Relaxed structures: In2SnN

In In2SnN, every N atom was replaced by C, O, P or As. Each began in the structure of In2SnN, and the atoms and the lattice relaxed within its symmetry.

In2SnN (P63/mmc), relaxed in r2SCAN (our DFT code):
{"group": "P6_3/mmc", "cell": {"a": 3.403, "c": 16.004}, "sites": [["In", "4f", "1/3", "2/3", 0.584], ["N", "2a", 0, 0, 0], ["Sn", "2c", "1/3", "2/3", 0.25]]}

In2SnN (P63/mmc), relaxed in optPBE-vdW (VASP):
{"group": "P6_3/mmc", "cell": {"a": 3.452, "c": 16.478}, "sites": [["In", "4f", "1/3", "2/3", 0.583], ["N", "2a", 0, 0, 0], ["Sn", "2c", "1/3", "2/3", 0.25]]}

In2SnN (P63/mmc), relaxed in HSE06 (our DFT code):
{"group": "P6_3/mmc", "cell": {"a": 3.415, "c": 15.729}, "sites": [["In", "4f", "1/3", "2/3", 0.585], ["N", "2a", 0, 0, 0], ["Sn", "2c", "1/3", "2/3", 0.25]]}

In2SnC (P63/mmc), relaxed in PBEsol (our DFT code):
{"group": "P6_3/mmc", "cell": {"a": 3.499, "c": 14.718}, "sites": [["C", "2a", 0, 0, 0], ["In", "4f", "1/3", "2/3", 0.5834], ["Sn", "2c", "1/3", "2/3", 0.25]]}

In2SnC (P63/mmc), relaxed in optPBE-vdW (VASP):
{"group": "P6_3/mmc", "cell": {"a": 3.575, "c": 15.161}, "sites": [["C", "2a", 0, 0, 0], ["In", "4f", "1/3", "2/3", 0.5827], ["Sn", "2c", "1/3", "2/3", 0.25]]}

In2SnC (P63/mmc), relaxed in HSE06 (our DFT code):
{"group": "P6_3/mmc", "cell": {"a": 3.505, "c": 14.843}, "sites": [["C", "2a", 0, 0, 0], ["In", "4f", "1/3", "2/3", 0.5824], ["Sn", "2c", "1/3", "2/3", 0.25]]}

In2SnO (P63/mmc), unstable to distortion according to a learned potential, relaxed in PBEsol (our DFT code):
{"group": "P6_3/mmc", "cell": {"a": 3.283, "c": 17.234}, "sites": [["In", "4f", "1/3", "2/3", 0.5883], ["O", "2a", 0, 0, 0], ["Sn", "2c", "1/3", "2/3", 0.25]]}

In2SnO (P63/mmc), unstable to distortion according to a learned potential, relaxed in optPBE-vdW (VASP):
{"group": "P6_3/mmc", "cell": {"a": 3.375, "c": 17.722}, "sites": [["In", "4f", "1/3", "2/3", 0.5868], ["O", "2a", 0, 0, 0], ["Sn", "2c", "1/3", "2/3", 0.25]]}

In2SnO (P63/mmc), unstable to distortion according to a learned potential, relaxed in HSE06 (our DFT code):
{"group": "P6_3/mmc", "cell": {"a": 3.319, "c": 17.252}, "sites": [["In", "4f", "1/3", "2/3", 0.5878], ["O", "2a", 0, 0, 0], ["Sn", "2c", "1/3", "2/3", 0.25]]}

In2SnP (P63/mmc), relaxed in PBEsol (our DFT code):
{"group": "P6_3/mmc", "cell": {"a": 3.843, "c": 14.979}, "sites": [["In", "4f", "1/3", "2/3", 0.6027], ["P", "2a", 0, 0, 0], ["Sn", "2c", "1/3", "2/3", 0.25]]}

In2SnP (P63/mmc), relaxed in optPBE-vdW (VASP):
{"group": "P6_3/mmc", "cell": {"a": 3.941, "c": 15.491}, "sites": [["In", "4f", "1/3", "2/3", 0.601], ["P", "2a", 0, 0, 0], ["Sn", "2c", "1/3", "2/3", 0.25]]}

In2SnP (P63/mmc), relaxed in HSE06 (our DFT code):
{"group": "P6_3/mmc", "cell": {"a": 3.876, "c": 15.06}, "sites": [["In", "4f", "1/3", "2/3", 0.6022], ["P", "2a", 0, 0, 0], ["Sn", "2c", "1/3", "2/3", 0.25]]}

In2SnAs (P63/mmc), relaxed in PBEsol (our DFT code):
{"group": "P6_3/mmc", "cell": {"a": 3.937, "c": 14.992}, "sites": [["As", "2a", 0, 0, 0], ["In", "4f", "1/3", "2/3", 0.608], ["Sn", "2c", "1/3", "2/3", 0.25]]}

In2SnAs (P63/mmc), relaxed in optPBE-vdW (VASP):
{"group": "P6_3/mmc", "cell": {"a": 4.052, "c": 15.39}, "sites": [["As", "2a", 0, 0, 0], ["In", "4f", "1/3", "2/3", 0.607], ["Sn", "2c", "1/3", "2/3", 0.25]]}

In2SnAs (P63/mmc), relaxed in HSE06 (our DFT code):
{"group": "P6_3/mmc", "cell": {"a": 3.967, "c": 15.147}, "sites": [["As", "2a", 0, 0, 0], ["In", "4f", "1/3", "2/3", 0.6064], ["Sn", "2c", "1/3", "2/3", 0.25]]}
